Relaxed crystal structures

PbGa2S4 (Cccm), relaxed in r2SCAN:
{"group": "Cccm", "cell": {"a": 6.024, "b": 10.442, "c": 10.496}, "sites": [["Pb", "4a", 0, 0, 0.25], ["Ga", "8l", 0.0014, 0.2633, 0], ["S", "8k", 0.25, 0.25, 0.1648], ["S", "8l", 0.2312, 0.9143, 0]]}

BaGa2Se2S2 (Cccm), relaxed in r2SCAN:
{"group": "Cccm", "cell": {"a": 6.176, "b": 11.115, "c": 11.339}, "sites": [["Ba", "4a", 0, 0, 0.25], ["Ga", "8l", 0.0078, 0.2574, 0], ["S", "8k", 0.25, 0.25, 0.1536], ["Se", "8l", 0.2412, 0.9137, 0]]}

CaGa2Se2S2 (Cccm), relaxed in r2SCAN:
{"group": "Cccm", "cell": {"a": 6.151, "b": 10.514, "c": 10.366}, "sites": [["Ca", "4a", 0, 0, 0.25], ["Ga", "8l", 0.0088, 0.2627, 0], ["S", "8k", 0.25, 0.25, 0.1681], ["Se", "8l", 0.2326, 0.9226, 0]]}

RaGa2S4 (Cccm), relaxed in r2SCAN:
{"group": "Cccm", "cell": {"a": 6.039, "b": 11.229, "c": 11.302}, "sites": [["Ra", "4a", 0, 0, 0.25], ["Ga", "8l", 0.0006, 0.2583, 0], ["S", "8k", 0.25, 0.25, 0.1528], ["S", "8l", 0.2383, 0.9032, 0]]}
